Relaxed structures: Fm-3m NaF(100) on Fm-3m KCl(100)

2 cells of NaF(100) on 1 of KCl(100), with [010] along [011]; the film is strained by −2.9% and −2.9% in the plane and +1.2% along its normal. The learned potential PET-MAD placed the film on the substrate, for up to three pairs of terminations. DFT then relaxed up to 6 Å on each side of the interface, with the rest of the substrate held and the rest of the film rigid, and the same atoms of each slab alone.

The interface (6 Cl, 16 F, 6 K and 16 Na atoms), relaxed in r2SCAN+rVV10:
44
Lattice="4.4126 0 0 0 4.4126 0 0 0 48" pbc="T T F"
Cl 4.41 0.002 6.607
K 2.205 2.208 6.633
K 0.007 0.005 9.725
Cl 2.209 2.209 9.725
Cl 0 0 12.849
K 2.206 2.206 12.849
K 0 0 15.97
Cl 2.206 2.206 15.97
K 2.212 2.201 19.096
Cl 0.005 4.408 19.08
Cl 2.216 2.206 22.201
K 0.024 4.376 22.198
F 0.227 3.94 24.938
Na 2.434 3.868 25.149
Na 0.263 1.731 25.196
F 2.469 1.663 25.352
F 0.251 1.708 27.508
Na 0.24 3.916 27.479
F 2.447 3.894 27.497
Na 2.457 1.689 27.561
Na 0.248 1.7 29.832
F 2.454 1.695 29.841
F 0.245 3.906 29.809
Na 2.451 3.901 29.828
F 0.247 1.695 32.144
Na 2.453 1.695 32.144
Na 0.247 3.901 32.144
F 2.453 3.901 32.144
Na 0.247 1.695 34.444
F 2.453 1.695 34.444
F 0.247 3.901 34.444
Na 2.453 3.901 34.444
F 0.247 1.695 36.744
Na 2.453 1.695 36.744
Na 0.247 3.901 36.744
F 2.453 3.901 36.744
Na 0.253 1.699 39.061
F 2.46 1.699 39.052
F 0.254 3.906 39.052
Na 2.459 3.905 39.061
F 0.248 1.694 41.397
Na 2.453 1.694 41.355
Na 0.247 3.9 41.355
F 2.454 3.901 41.397

The strained slab of Fm-3m NaF(100) alone (16 F and 16 Na atoms), relaxed in r2SCAN+rVV10:
32
Lattice="4.4126 0 0 0 4.4126 0 0 0 30.24" pbc="T T F"
Na 0.246 1.7 7.043
F 2.453 1.701 7.026
F 0.247 3.907 7.026
Na 2.454 3.908 7.041
Na 0.246 3.908 9.345
F 0.247 1.701 9.352
Na 2.453 1.701 9.35
F 2.453 3.908 9.351
Na 0.246 1.702 11.666
F 2.453 1.702 11.665
F 0.246 3.908 11.665
Na 2.453 3.908 11.665
F 0.247 1.702 13.979
Na 2.453 1.702 13.979
Na 0.247 3.909 13.979
F 2.453 3.909 13.979
Na 0.247 1.702 16.279
F 2.453 1.702 16.279
F 0.247 3.909 16.279
Na 2.453 3.909 16.279
F 0.247 1.702 18.578
Na 2.453 1.702 18.578
Na 0.247 3.909 18.578
F 2.453 3.909 18.578
Na 0.253 1.706 20.895
F 2.461 1.706 20.887
F 0.254 3.913 20.887
Na 2.459 3.912 20.895
F 0.248 1.702 23.232
Na 2.453 1.701 23.19
Na 0.247 3.907 23.19
F 2.454 3.908 23.232
